Relaxed surfaces of CaSeGeO6 (P-6c2)

Miller indices refer to the conventional cell with roughly a = 4.9 Å, c = 10.3 Å. A slab's termination, or an adsorbate's site, needn't be the most stable one. Unless it was free, the lattice is the bulk crystal's, which may come from another functional.

A (11-24) slab (12 Ca, 12 Ge, 72 O and 12 Se atoms), relaxed in r2SCAN:
108
Lattice="8.4178 0 0 0 14.1384 0 0 0 26.1424" pbc="T T F"
O 4.196 3.561 7.696
O 4.155 10.08 8.049
O 2.388 5.27 8.239
O 6.056 5.522 8.415
O 1.711 12.007 8.369
O 1.805 9.416 8.566
O 6.718 9.495 8.634
O 6.54 12.415 8.605
Ca 4.291 6.901 8.782
O 2.599 2.091 8.907
Se 2.897 3.823 8.867
Ge 5.615 3.934 8.869
Se 2.777 10.873 8.87
Ge 5.602 10.99 8.872
Ca 4.961 14.105 8.955
O 5.848 2.084 9.085
O 8.344 1.701 9.294
O 4.064 12.041 9.348
O 4.147 4.188 10.046
O 8.302 7.925 10.025
O 1.583 3.863 10.115
Ca 8.377 12.666 10.129
O 6.969 3.832 10.187
O 5.753 7.786 10.319
Ge 1.364 9.024 10.326
Se 6.971 9.116 10.345
Ge 1.391 2.017 10.392
Ca 8.404 5.619 10.363
O 2.648 7.625 10.374
Se 7.062 2.077 10.454
O 8.349 10.256 10.595
O 5.769 10.45 10.615
O 2.581 10.491 10.559
O 6.753 0.293 10.714
O 1.641 0.202 10.811
O 4.174 0.115 11.089
O 8.386 2.279 11.62
O 2.653 2.136 11.809
O 5.848 2.229 11.807
O 4.15 6.268 11.936
O 1.593 6.065 12.111
O 6.885 8.818 12.133
Se 2.801 0.4 12.201
O 6.847 6.048 12.183
Se 2.786 7.417 12.176
Ge 5.592 7.46 12.18
O 1.547 8.714 12.187
Ca 4.188 11.001 12.22
Ge 5.596 0.423 12.259
Ca 4.197 3.869 12.365
O 4.113 8.613 12.422
O 2.69 12.775 12.554
O 8.335 12.489 12.744
O 5.775 12.723 12.65
O 4.126 0.752 13.398
O 1.566 0.518 13.492
O 6.899 0.466 13.589
O 8.322 4.628 13.721
Ca 8.406 9.372 13.777
Ca 8.397 2.24 13.922
Ge 1.387 12.818 13.883
Se 7.009 12.841 13.941
O 2.676 4.423 14.009
O 5.756 4.528 13.955
Ge 1.383 5.781 13.962
Se 6.994 5.824 13.967
O 2.638 7.193 13.96
O 5.802 7.176 14.032
O 8.359 6.973 14.207
O 1.639 11.013 14.336
O 6.861 11.105 14.333
O 4.177 10.962 14.523
O 8.383 13.126 15.054
O 5.85 13.04 15.332
O 2.544 12.948 15.429
O 1.56 2.791 15.527
O 4.14 2.985 15.547
O 6.79 2.751 15.583
Se 2.853 11.165 15.688
Se 2.762 4.126 15.797
Ge 5.573 4.217 15.816
O 1.544 5.455 15.823
O 6.857 5.616 15.769
Ca 4.196 7.622 15.78
Ge 5.6 11.225 15.75
Ca 4.168 0.575 16.014
O 2.76 9.409 15.955
O 5.791 9.378 16.027
O 4.093 5.316 16.117
O 8.355 9.054 16.096
O 8.272 1.2 16.794
O 4.135 11.54 16.848
O 1.639 11.158 17.057
O 6.808 11.15 17.235
Ca 0.752 13.275 17.187
Ge 1.393 2.252 17.271
Se 6.986 2.368 17.272
Ge 1.406 9.308 17.273
Se 7.106 9.418 17.275
Ca 0.082 6.341 17.36
O 2.332 0.826 17.538
O 2.509 3.746 17.508
O 6.013 3.826 17.577
O 1.847 7.719 17.727
O 5.92 1.235 17.773
O 6.596 7.971 17.903
O 8.364 3.161 18.094
O 8.404 9.68 18.446

A (10-12) slab (8 Ca, 8 Ge, 48 O and 8 Se atoms), relaxed in r2SCAN with the first 30 atoms held:
72
Lattice="4.86 0 0 0 13.2768 0 0 0 26.9048" pbc="T T F"
O 0.607 2.064 10.915
O 1.823 8.702 10.915
Se 0 0.412 11.304
Se 2.43 7.05 11.304
O 3.294 5.492 11.578
O 3.996 12.131 11.578
Ca 2.43 3.286 11.846
Ca 0 9.925 11.846
O 3.389 1.115 12.072
O 3.901 7.753 12.072
Ge 0 6.161 12.389
Ge 2.43 12.799 12.389
O 0.864 0.449 12.885
O 0.607 4.439 12.862
O 1.566 7.087 12.885
O 1.823 11.078 12.862
O 3.389 3.49 14.02
O 3.901 10.129 14.02
O 4.253 6.034 14.17
O 3.037 12.672 14.17
Se 0 4.382 14.558
Se 2.43 11.02 14.558
O 0.864 2.824 14.833
O 1.566 9.462 14.833
Ca 0 0.618 15.101
Ca 2.43 7.256 15.101
O 1.471 5.085 15.327
O 0.959 11.723 15.327
Ge 2.43 3.492 15.643
Ge 0 10.131 15.643
O 2.874 4.63 7.442
O 4.416 11.268 7.442
O 3.915 2.254 7.543
O 3.375 8.893 7.543
O 1.614 1.603 8.215
Se 2.552 3.186 8.189
O 0.816 8.241 8.215
Se 4.738 9.824 8.189
Ca 4.787 5.933 8.663
Ca 2.503 12.572 8.663
O 0.98 3.809 8.875
O 1.45 10.448 8.875
Ge 0.065 2.185 9.115
Ge 2.365 8.823 9.115
O 4.273 0.48 9.564
O 3.017 7.118 9.564
O 3.373 3.209 9.705
O 3.917 9.847 9.705
O 0.948 6.183 10.728
O 1.482 12.821 10.728
O 3.104 1.808 16.091
O 4.012 4.435 16.118
O 4.186 8.446 16.091
O 3.278 11.074 16.118
O 1.014 0.849 17.111
O 1.416 7.487 17.111
O 1.888 3.375 17.421
O 0.542 10.014 17.421
Se 2.478 1.698 17.819
Se 4.812 8.337 17.819
O 3.283 0.104 17.996
O 4.007 6.742 17.996
Ca 0.153 4.61 18.436
Ca 2.277 11.248 18.436
O 3.976 2.3 18.619
O 3.314 8.938 18.619
Ge 0.103 0.652 18.698
Ge 2.327 7.29 18.698
O 1.57 1.685 19.317
O 1.943 5.741 19.332
O 0.86 8.324 19.317
O 0.487 12.38 19.332

A (10-13) slab (8 Ca, 8 Ge, 48 O and 8 Se atoms), relaxed in r2SCAN with the first 28 atoms held:
72
Lattice="4.86 0 0 2.43 16.2741 0 0 0 25.2492" pbc="T T F"
Ca 2.43 11.362 10.65
O 0.607 0.581 10.821
O 6.426 13.577 10.829
Se 2.43 15.159 10.872
O 3.996 8.374 11.101
O 0.959 4.623 11.493
Ge 4.86 14.07 11.757
O 5.819 15.694 11.765
O 4.253 12.289 11.876
Ca 2.43 1.593 11.978
O 1.823 7.085 12.149
O 3.294 3.808 12.156
Se 2.43 5.389 12.199
O 3.294 14.878 12.428
O 6.331 11.128 12.821
Ge 4.86 4.3 13.084
O 3.901 5.924 13.093
O 0.607 2.519 13.204
Ca 4.86 8.097 13.306
O 3.996 10.312 13.484
Se 4.86 11.893 13.527
O 5.467 13.59 13.476
O 1.566 5.109 13.756
O 3.389 1.358 14.148
Ge 2.43 10.805 14.412
O 3.389 12.429 14.421
O 1.823 9.023 14.532
Ca 2.43 14.601 14.633
O 4.267 12.147 7.148
O 3.872 1.532 7.602
O 5.48 9.184 7.897
O 1.56 0.799 8.037
O 2.738 3.809 7.97
Ge 5.084 10.963 8.052
Ca 5.315 13.823 8.257
Se 2.483 2.248 8.433
O 6.367 11.911 8.747
O 3.431 7.84 8.821
Ge 4.883 1.093 9.075
O 6.71 15.56 9.206
O 0.941 2.714 9.313
Ca 4.844 4.907 9.338
O 5.747 7.06 9.47
Se 4.839 8.653 9.495
O 4.164 10.339 9.539
O 3.324 1.91 9.912
O 3.91 14.36 10.166
Ge 2.44 7.59 10.38
O 1.452 9.183 10.439
O 3.04 5.762 10.556
O 4.258 3.808 14.823
O 0.885 0.531 14.894
Se 4.856 2.134 14.883
O 5.727 11.642 15.106
O 3.879 7.96 15.393
O 5.366 15.367 15.699
Ge 2.45 1.082 15.753
O 1.476 2.662 15.814
Ca 2.561 4.893 15.986
O 1.595 7.038 16.133
Se 2.404 8.613 16.212
O 2.934 10.404 16.193
O 3.992 1.788 16.432
O 3.164 14.209 16.781
Ge 4.758 7.403 16.902
O 5.759 9.079 17.123
Ca 4.856 11.202 17.084
O 4.354 5.777 17.191
Se 4.584 14.918 17.153
O 1.971 0.243 17.616
O 3.309 8.371 17.703
O 5.423 13.827 18.016

A (10-11) slab (6 Ca, 6 Ge, 36 O and 6 Se atoms), relaxed in r2SCAN with the first 20 atoms held:
54
Lattice="4.86 0 0 2.43 11.0964 0 0 0 26.5125" pbc="T T F"
O 6.331 8.269 11.214
O 5.724 5.962 11.404
O 3.037 2.49 11.776
Ge 2.43 6.839 11.983
O 3.996 7.87 12.187
Ca 4.86 3.932 12.308
O 3.901 0.015 12.379
Se 2.43 1.025 12.633
O 3.037 5.332 12.941
O 0.959 1.923 13.161
O 3.996 10.712 13.352
O 1.823 7.24 13.723
Ge 4.86 0.493 13.931
O 3.294 1.524 14.134
O 5.819 4.765 14.326
Ca 4.86 8.682 14.255
Se 2.43 5.775 14.58
O 6.683 10.082 14.888
O 3.901 6.673 15.108
O 3.294 4.366 15.299
O 3.988 7.559 7.069
O 4.961 3.801 7.595
Ge 5.055 8.385 8.085
O 6.281 9.527 8.137
Ca 3.449 5.694 8.176
O 1.382 1.748 8.51
Se 4.851 2.766 8.867
O 5.537 6.831 9.093
O 3.927 1.317 9.275
O 3.35 3.62 9.443
O 4.206 8.76 9.787
Ge 2.391 2.131 10.021
Ca 2.32 10.226 10.061
O 0.847 3.236 10.308
O 3.411 6.333 10.446
Se 4.871 7.358 10.673
O 1.805 0.611 10.98
O 0.553 0.918 15.694
Ge 4.866 5.253 15.815
O 1.568 6.228 16.134
Ca 2.456 2.197 16.178
O 3.878 9.459 16.18
Se 2.422 10.52 16.534
O 5.47 3.661 16.822
O 3.35 0.232 17.139
O 6.457 9.075 17.194
O 4.213 5.567 17.654
Ge 4.796 9.819 17.729
Ca 2.726 7.363 18.04
O 3.314 10.963 17.99
O 3.308 3.07 18.301
Se 4.622 4.004 18.282
O 4.456 8.507 18.787
O 5.526 4.149 19.581
